Relaxed structures: R-3m MoB2(01-12) on Pm-3n Nb3Pt(100)

5 cells of MoB2(01-12) on 4 of Nb3Pt(100), with [01-1-1] along [011]; the film is strained by +1.6% and −3.0% in the plane and +0.4% along its normal. The learned potential PET-MAD placed the film on the substrate, for up to three pairs of terminations. DFT then relaxed up to 6 Å on each side of the interface, with the rest of the substrate held and the rest of the film rigid, and the same atoms of each slab alone.

The interface (100 B, 50 Mo, 60 Nb and 20 Pt atoms), relaxed in r2SCAN+rVV10:
230
Lattice="5.1591 5.1591 0 -10.3182 10.3182 0 0 0 38.4" pbc="T T F"
Nb -3.895 5.174 7.244
Nb -1.265 5.176 7.245
Nb 1.264 5.174 7.244
Nb 3.894 5.176 7.245
Nb -9.054 10.334 7.244
Nb -6.424 10.335 7.245
Nb -3.895 10.334 7.244
Nb -1.265 10.335 7.245
Pt -2.59 2.593 7.296
Pt 2.569 2.593 7.296
Pt -7.749 7.752 7.296
Pt -2.59 7.752 7.296
Nb -0.007 2.59 8.246
Nb -5.167 7.749 8.246
Nb -0.007 7.749 8.246
Nb -5.167 12.908 8.246
Pt -0.002 0.004 9.727
Nb -2.585 3.88 9.722
Nb 2.574 3.88 9.722
Pt -5.161 5.163 9.727
Pt -0.002 5.163 9.727
Nb -2.584 6.453 9.723
Nb 2.575 6.453 9.723
Nb -7.744 9.039 9.722
Nb -2.585 9.039 9.722
Pt -5.161 10.322 9.727
Nb -7.743 11.612 9.723
Nb -2.584 11.612 9.723
Nb -0.004 2.582 10.907
Nb -5.163 7.741 10.907
Nb -0.004 7.741 10.907
Nb -5.163 12.9 10.907
Pt -2.579 2.579 12.254
Pt 2.579 2.58 12.254
Nb -3.869 5.159 12.254
Nb -1.29 5.159 12.254
Nb 1.29 5.159 12.254
Nb 3.869 5.159 12.254
Pt -7.739 7.739 12.254
Pt -2.58 7.739 12.254
Nb -9.028 10.318 12.254
Nb -6.449 10.318 12.254
Nb -3.869 10.318 12.254
Nb -1.29 10.318 12.254
Nb -5.093 12.861 13.409
Nb -0.079 7.687 13.487
Nb -5.159 7.761 13.492
Nb 0.003 2.622 13.626
Nb -2.899 3.937 14.552
Pt -5.122 10.262 14.696
Nb -7.513 11.578 14.71
Pt -5.097 15.317 14.733
Nb 2.719 3.854 14.839
Pt -5.253 5.306 14.798
Pt 0.106 5.251 14.771
Nb -2.596 9.044 14.823
Nb -2.574 11.615 14.902
Nb 2.524 6.445 14.965
Nb -2.604 6.501 14.954
Nb -7.66 9.016 15.079
Nb -4.965 12.872 16.006
Nb -5.19 7.689 16.098
Nb -0.131 8.218 16.142
Nb 0.656 1.833 16.227
Pt -1.276 3.497 16.314
Pt -2.687 8.168 17.34
Nb -4.559 10.332 17.341
Nb 1.555 4.319 17.374
Nb -0.693 5.988 17.413
Pt -6.983 12.422 17.387
Pt -2.671 12.437 17.532
Nb 3.551 6.121 17.897
Nb -0.764 10.316 18.067
Nb 1.597 8.155 18.163
Nb -4.687 14.478 18.276
Nb -7.157 9.867 18.54
Nb -3.181 5.764 18.575
Nb -5.213 7.814 18.728
Nb 1.062 1.593 18.806
Nb -0.973 3.612 18.829
Mo -0.944 7.886 19.505
Mo -2.973 9.981 19.538
Mo -4.995 12.054 19.479
Mo 3.235 3.762 19.606
Mo 1.137 5.812 19.624
B -1.123 5.643 19.832
B -5.211 9.811 19.812
B 1.002 3.591 19.908
B -3.177 7.721 19.86
B -7.231 11.862 19.883
B 0.64 9.469 19.966
B -1.437 11.537 20.035
B -3.406 13.569 20.011
B 4.754 5.352 20.068
B 2.719 7.345 20.063
B 3.16 5.768 20.734
B -2.325 6.501 20.718
B 1.083 7.854 20.672
B -0.954 9.903 20.672
B -6.403 10.648 20.718
B -3.024 11.979 20.706
B -5.071 14.037 20.704
B 1.867 2.392 20.806
B -0.229 4.456 20.806
B -4.359 8.597 20.751
Mo -2.539 4.234 21.198
Mo -4.582 6.282 21.228
Mo -6.636 8.376 21.221
Mo -8.684 10.409 21.227
Mo -0.45 2.156 21.29
Mo 1.776 4.383 22.042
Mo -0.314 6.462 21.987
Mo -2.357 8.513 21.995
Mo -4.426 10.581 21.993
Mo -6.47 12.632 22.021
B 1.571 2.108 22.485
B -0.508 4.186 22.484
B -2.571 6.244 22.45
B 1.225 7.982 22.521
B -4.621 8.315 22.461
B -0.831 10.044 22.521
B -6.682 10.374 22.455
B -2.886 12.11 22.533
B -4.941 14.167 22.53
B 3.299 5.917 22.563
B -0.373 8.446 23.246
B -2.428 10.504 23.244
B 0.341 2.957 23.316
B 3.772 4.308 23.257
B -1.732 5.03 23.299
B 1.69 6.386 23.252
B -3.787 7.085 23.294
B -5.843 9.157 23.303
B -7.902 11.205 23.304
B -4.485 12.567 23.256
Mo 0.137 0.672 23.783
Mo -1.945 2.748 23.764
Mo -4.007 4.805 23.764
Mo -6.061 6.873 23.768
Mo -8.126 8.93 23.776
Mo 2.356 2.912 24.538
Mo 0.292 4.975 24.538
Mo -1.772 7.039 24.538
Mo -3.836 9.103 24.538
Mo -5.899 11.166 24.538
B 0.081 2.696 25
B -1.983 4.76 25
B -4.046 6.823 25
B -6.11 8.887 25
B -8.174 10.95 25
B 3.894 4.436 25.064
B 1.83 6.5 25.064
B -0.233 8.564 25.064
B -2.297 10.627 25.064
B -4.361 12.691 25.064
B 0.922 1.473 25.84
B -1.142 3.537 25.84
B 2.272 4.89 25.776
B -3.205 5.6 25.84
B 0.209 6.954 25.776
B -5.269 7.664 25.84
B -1.855 9.018 25.776
B -7.332 9.728 25.84
B -3.919 11.081 25.776
B -5.982 13.145 25.776
Mo 3.808 6.419 26.303
Mo 1.745 8.483 26.303
Mo -0.319 10.547 26.303
Mo -2.382 12.61 26.303
Mo -4.446 14.674 26.303
Mo 0.863 3.477 27.093
Mo -1.201 5.541 27.093
Mo -3.265 7.604 27.093
Mo -5.328 9.668 27.093
Mo -7.392 11.732 27.093
B 0.645 1.194 27.547
B -1.419 3.258 27.547
B -3.482 5.322 27.547
B -5.546 7.385 27.547
B -7.61 9.449 27.547
B 2.415 5.029 27.596
B 0.351 7.093 27.596
B -1.712 9.156 27.596
B -3.776 11.22 27.596
B -5.84 13.284 27.596
B 2.863 3.413 28.276
B 0.799 5.477 28.276
B -1.265 7.54 28.276
B -3.328 9.604 28.276
B -5.392 11.668 28.276
B -0.575 2.037 28.405
B -2.639 4.101 28.405
B -4.703 6.165 28.405
B -6.766 8.228 28.405
B -8.83 10.292 28.405
Mo 4.397 4.948 28.812
Mo 2.334 7.012 28.812
Mo 0.27 9.075 28.812
Mo -1.793 11.139 28.812
Mo -3.857 13.203 28.812
Mo 1.444 1.993 29.576
Mo -0.62 4.057 29.576
Mo -2.684 6.12 29.576
Mo -4.747 8.184 29.576
Mo -6.811 10.248 29.576
B -0.746 1.866 30.236
B 3.003 3.551 30.189
B -2.81 3.93 30.236
B 0.94 5.615 30.189
B -4.873 5.994 30.236
B -1.124 7.678 30.189
B -6.937 8.057 30.236
B -3.188 9.742 30.189
B -9.001 10.121 30.236
B -5.251 11.806 30.189
B 1.439 4.051 30.48
B -0.625 6.114 30.48
B -2.689 8.178 30.48
B -4.752 10.242 30.48
B -6.816 12.305 30.48
B 0.028 0.577 30.954
B -2.035 2.64 30.954
B -4.099 4.704 30.954
B -6.163 6.768 30.954
B -8.226 8.831 30.954
Mo 2.983 5.596 31.166
Mo 0.919 7.66 31.166
Mo -1.145 9.723 31.166
Mo -3.208 11.787 31.166
Mo -5.272 13.851 31.166

The strained slab of R-3m MoB2(01-12) alone (100 B and 50 Mo atoms), relaxed in r2SCAN+rVV10:
150
Lattice="5.1591 5.1591 0 -10.3182 10.3182 0 0 0 25.6" pbc="T T F"
Mo 3.234 3.932 7.065
Mo 1.17 5.996 7.065
Mo -0.893 8.059 7.065
Mo -2.957 10.123 7.065
Mo -5.021 12.187 7.065
B 1.011 3.773 7.211
B -1.052 5.837 7.211
B -3.116 7.9 7.211
B -5.179 9.964 7.211
B -7.243 12.027 7.211
B 4.786 5.483 7.698
B 2.722 7.547 7.698
B 0.658 9.611 7.698
B -1.405 11.674 7.698
B -3.469 13.738 7.698
B 1.78 2.478 7.91
B -0.283 4.542 7.91
B -2.347 6.605 7.91
B -4.411 8.669 7.91
B -6.474 10.733 7.91
B 3.22 5.981 8.014
B 1.156 8.045 8.014
B -0.908 10.108 8.014
B -2.971 12.172 8.014
B -5.035 14.236 8.014
Mo -0.393 2.368 8.644
Mo -2.456 4.432 8.644
Mo -4.52 6.496 8.644
Mo -6.584 8.559 8.644
Mo -8.647 10.623 8.644
Mo 1.818 4.58 9.379
Mo -0.245 6.644 9.379
Mo -2.309 8.707 9.379
Mo -4.373 10.771 9.379
Mo -6.436 12.834 9.379
B 1.637 2.336 9.804
B -0.426 4.399 9.804
B -2.49 6.463 9.804
B -4.554 8.527 9.804
B -6.617 10.59 9.804
B 3.336 6.097 9.94
B 1.273 8.16 9.94
B -0.791 10.224 9.94
B -2.855 12.288 9.94
B -4.918 14.351 9.94
B 3.798 4.496 10.627
B 1.735 6.559 10.627
B -0.329 8.623 10.627
B -2.393 10.687 10.627
B -4.456 12.75 10.627
B 0.409 3.171 10.665
B -1.655 5.235 10.665
B -3.718 7.298 10.665
B -5.782 9.362 10.665
B -7.846 11.426 10.665
Mo 0.177 0.874 11.124
Mo -1.886 2.938 11.124
Mo -3.95 5.001 11.124
Mo -6.014 7.065 11.124
Mo -8.077 9.129 11.124
Mo 2.397 3.099 11.915
Mo 0.334 5.163 11.915
Mo -1.73 7.226 11.915
Mo -3.794 9.29 11.915
Mo -5.857 11.354 11.915
B 0.123 2.883 12.377
B 3.936 4.624 12.442
B -1.941 4.947 12.377
B 1.872 6.687 12.442
B -4.005 7.01 12.377
B -0.191 8.751 12.442
B -6.068 9.074 12.377
B -2.255 10.815 12.442
B -8.132 11.138 12.377
B -4.319 12.878 12.442
B 0.964 1.66 13.217
B -1.1 3.724 13.217
B 2.314 5.078 13.154
B -3.163 5.788 13.217
B 0.25 7.141 13.154
B -5.227 7.851 13.217
B -1.813 9.205 13.154
B -7.291 9.915 13.217
B -3.877 11.269 13.154
B -5.941 13.332 13.154
Mo -1.309 1.448 13.681
Mo -3.372 3.511 13.681
Mo -5.436 5.575 13.681
Mo -7.5 7.638 13.681
Mo -9.563 9.702 13.681
Mo 0.904 3.664 14.471
Mo -1.159 5.728 14.471
Mo -3.223 7.792 14.471
Mo -5.287 9.855 14.471
Mo -7.35 11.919 14.471
B 0.687 1.382 14.925
B -1.377 3.445 14.925
B -3.441 5.509 14.925
B -5.504 7.572 14.925
B -7.568 9.636 14.925
B 2.457 5.216 14.974
B 0.393 7.28 14.974
B -1.67 9.344 14.974
B -3.734 11.407 14.974
B -5.798 13.471 14.974
B 2.904 3.6 15.654
B 0.841 5.664 15.654
B -1.223 7.728 15.654
B -3.287 9.791 15.654
B -5.35 11.855 15.654
B -0.534 2.224 15.783
B -2.597 4.288 15.783
B -4.661 6.352 15.783
B -6.725 8.415 15.783
B -8.788 10.479 15.783
Mo 4.439 5.136 16.19
Mo 2.376 7.199 16.19
Mo 0.312 9.263 16.19
Mo -1.752 11.326 16.19
Mo -3.815 13.39 16.19
Mo 1.485 2.18 16.954
Mo -0.578 4.244 16.954
Mo -2.642 6.308 16.954
Mo -4.705 8.371 16.954
Mo -6.769 10.435 16.954
B -0.704 2.054 17.614
B 3.045 3.738 17.566
B -2.768 4.117 17.614
B 0.981 5.802 17.566
B -4.832 6.181 17.614
B -1.082 7.866 17.566
B -6.895 8.245 17.614
B -3.146 9.929 17.566
B -8.959 10.308 17.614
B -5.21 11.993 17.566
B 1.481 4.238 17.858
B -0.583 6.302 17.858
B -2.647 8.365 17.858
B -4.71 10.429 17.858
B -6.774 12.493 17.858
B 0.07 0.764 18.332
B -1.994 2.828 18.332
B -4.057 4.891 18.332
B -6.121 6.955 18.332
B -8.185 9.018 18.332
Mo 3.024 5.783 18.544
Mo 0.961 7.847 18.544
Mo -1.103 9.911 18.544
Mo -3.166 11.974 18.544
Mo -5.23 14.038 18.544

The interface (100 B, 50 Mo, 60 Nb and 20 Pt atoms), relaxed in r2SCAN+rVV10:
230
Lattice="5.1591 5.1591 0 -10.3182 10.3182 0 0 0 38.4" pbc="T T F"
Nb -0.014 2.563 6.907
Nb -5.173 7.723 6.907
Nb -0.014 7.723 6.907
Nb -5.173 12.882 6.907
Pt -0.004 5.148 8.006
Pt -5.163 10.307 8.006
Pt -0.004 10.307 8.006
Pt -5.163 15.466 8.006
Nb -2.583 3.851 8.109
Nb 2.576 3.851 8.109
Nb -2.588 6.466 8.115
Nb 2.571 6.466 8.115
Nb -7.742 9.01 8.109
Nb -2.583 9.01 8.109
Nb -7.747 11.625 8.115
Nb -2.588 11.625 8.115
Nb 0.001 2.571 9.334
Nb -5.158 7.73 9.334
Nb 0.001 7.73 9.334
Nb -5.158 12.889 9.334
Pt -2.576 2.578 10.629
Nb -3.867 5.154 10.571
Nb -1.287 5.157 10.576
Nb 1.292 5.154 10.571
Nb 3.872 5.157 10.576
Pt -7.735 7.737 10.629
Pt -2.576 7.737 10.629
Nb -9.027 10.313 10.571
Nb -6.446 10.316 10.576
Nb -3.867 10.313 10.571
Nb -1.287 10.316 10.576
Pt -7.735 12.896 10.629
Nb 0.005 2.58 11.923
Nb -5.154 7.739 11.923
Nb 0.005 7.739 11.923
Nb -5.154 12.898 11.923
Pt 0 0 13.172
Nb -2.579 3.869 13.172
Nb 2.579 3.869 13.172
Pt -5.159 5.159 13.172
Pt 0 5.159 13.172
Nb -2.579 6.449 13.172
Nb 2.579 6.449 13.172
Nb -7.739 9.028 13.172
Nb -2.58 9.028 13.172
Pt -5.159 10.318 13.172
Nb -7.739 11.608 13.172
Nb -2.579 11.608 13.172
Nb 0.012 7.747 14.428
Nb -5.146 7.769 14.502
Nb -5.163 12.902 14.525
Nb -0.025 2.604 14.61
Nb -3.908 5.242 15.59
Nb -8.982 10.389 15.569
Pt -2.571 12.767 15.632
Pt 2.58 2.603 15.697
Nb -1.248 5.194 15.676
Pt 2.54 7.684 15.744
Nb -1.347 10.342 15.695
Pt -2.571 7.707 15.765
Nb -3.889 10.289 15.831
Nb -6.419 10.379 15.792
Nb 3.887 5.139 15.882
Nb 1.3 5.151 16.03
Nb -0.058 7.985 16.924
Nb -5.042 7.646 17.132
Nb -5.016 12.928 17.162
Nb -0.271 2.433 17.349
Nb -2.734 4.277 17.885
Nb -7.422 8.703 17.911
Pt -0.199 10.34 18.121
Pt -9.387 10.362 18.067
Pt -5.188 10.443 18.302
Nb -0.907 6.24 18.542
Nb -7.335 12.474 18.467
Pt 1.118 4.319 18.576
Nb -2.752 8.603 18.589
Nb -2.614 11.274 18.838
Nb 1.871 6.924 18.859
Nb 3.775 4.794 19.029
Mo -5.384 8.076 19.901
Mo 0.805 1.902 20.019
Mo -1.234 3.901 20.005
Mo -3.38 6.017 19.965
Mo -7.457 10.158 20.069
B -1.454 1.647 20.213
B -3.548 3.736 20.166
B -5.656 5.766 20.187
B -7.691 7.907 20.221
B -9.702 9.925 20.296
B 2.362 3.454 20.442
B -1.774 7.538 20.416
B -3.861 9.708 20.363
B -5.876 11.655 20.425
B 0.342 5.474 20.452
B -3.374 8.05 21.013
B 0.394 9.726 21.027
B 4.563 5.635 21.125
B -1.322 5.95 21.061
B 2.494 7.69 21.067
B -5.428 10.077 21.105
B -1.643 11.842 21.052
B -7.497 12.168 21.096
B -3.718 13.878 21.118
B 0.753 3.89 21.157
Mo 0.244 7.484 21.536
Mo 2.31 5.437 21.626
Mo -1.837 9.585 21.566
Mo -3.877 11.643 21.615
Mo -5.95 13.682 21.594
Mo -2.715 4.549 22.337
Mo -0.652 2.48 22.423
Mo -4.781 6.618 22.358
Mo -6.822 8.664 22.375
Mo -8.919 10.763 22.419
B 4.304 5.378 22.841
B 2.232 7.451 22.812
B 0.168 9.499 22.784
B -1.874 11.572 22.804
B -3.945 13.642 22.839
B 0.879 4.017 22.948
B -1.187 6.081 22.893
B -3.249 8.148 22.875
B -5.308 10.203 22.922
B -7.369 12.264 22.924
B 1.342 2.417 23.633
B -0.732 4.486 23.62
B -2.787 6.552 23.596
B -4.845 8.599 23.611
B -6.905 10.669 23.623
B 3.075 6.224 23.671
B 1.02 8.297 23.652
B -1.026 10.359 23.654
B -3.095 12.416 23.667
B -5.167 14.477 23.673
Mo 2.884 3.944 24.14
Mo 0.799 6.02 24.126
Mo -1.258 8.074 24.108
Mo -3.309 10.136 24.109
Mo -5.384 12.196 24.139
Mo -0.062 1.016 24.901
Mo -2.126 3.08 24.901
Mo -4.189 5.143 24.901
Mo -6.253 7.207 24.901
Mo -8.316 9.271 24.901
B 1.477 2.541 25.427
B -0.587 4.604 25.427
B 2.823 5.959 25.363
B -2.65 6.668 25.427
B 0.759 8.023 25.363
B -4.714 8.732 25.427
B -1.304 10.086 25.363
B -6.778 10.795 25.427
B -3.368 12.15 25.363
B -5.432 14.214 25.363
B -0.145 2.995 26.14
B -2.209 5.058 26.14
B -4.272 7.122 26.14
B -6.336 9.186 26.14
B -8.4 11.249 26.14
B 3.664 4.737 26.203
B 1.6 6.8 26.203
B -0.464 8.864 26.203
B -2.527 10.927 26.203
B -4.591 12.991 26.203
Mo 1.391 4.524 26.666
Mo -0.672 6.587 26.666
Mo -2.736 8.651 26.666
Mo -4.8 10.715 26.666
Mo -6.863 12.778 26.666
Mo -1.555 1.581 27.456
Mo -3.618 3.645 27.456
Mo -5.682 5.709 27.456
Mo -7.746 7.772 27.456
Mo -9.809 9.836 27.456
B 3.387 4.458 27.911
B 1.323 6.521 27.911
B -0.741 8.585 27.911
B -2.804 10.649 27.911
B -4.868 12.712 27.911
B -0.002 3.133 27.96
B -2.066 5.197 27.96
B -4.13 7.261 27.96
B -6.193 9.324 27.96
B -8.257 11.388 27.96
B 0.445 1.517 28.64
B -1.618 3.581 28.64
B -3.682 5.645 28.64
B -5.746 7.708 28.64
B -7.809 9.772 28.64
B 2.166 5.301 28.768
B 0.103 7.364 28.768
B -1.961 9.428 28.768
B -4.024 11.492 28.768
B -6.088 13.555 28.768
Mo 1.98 3.053 29.175
Mo -0.083 5.116 29.175
Mo -2.147 7.18 29.175
Mo -4.211 9.243 29.175
Mo -6.274 11.307 29.175
Mo 4.186 5.257 29.939
Mo 2.122 7.32 29.939
Mo 0.058 9.384 29.939
Mo -2.005 11.447 29.939
Mo -4.069 13.511 29.939
B 0.586 1.655 30.552
B -1.478 3.719 30.552
B 1.996 5.13 30.599
B -3.541 5.783 30.552
B -0.068 7.193 30.599
B -5.605 7.846 30.552
B -2.131 9.257 30.599
B -7.669 9.91 30.552
B -4.195 11.321 30.599
B -6.259 13.384 30.599
B -0.979 2.155 30.843
B -3.042 4.219 30.843
B -5.106 6.282 30.843
B -7.169 8.346 30.843
B -9.233 10.41 30.843
B 2.77 3.84 31.317
B 0.706 5.904 31.317
B -1.357 7.967 31.317
B -3.421 10.031 31.317
B -5.485 12.095 31.317
Mo 0.565 3.7 31.529
Mo -1.498 5.764 31.529
Mo -3.562 7.828 31.529
Mo -5.626 9.891 31.529
Mo -7.689 11.955 31.529
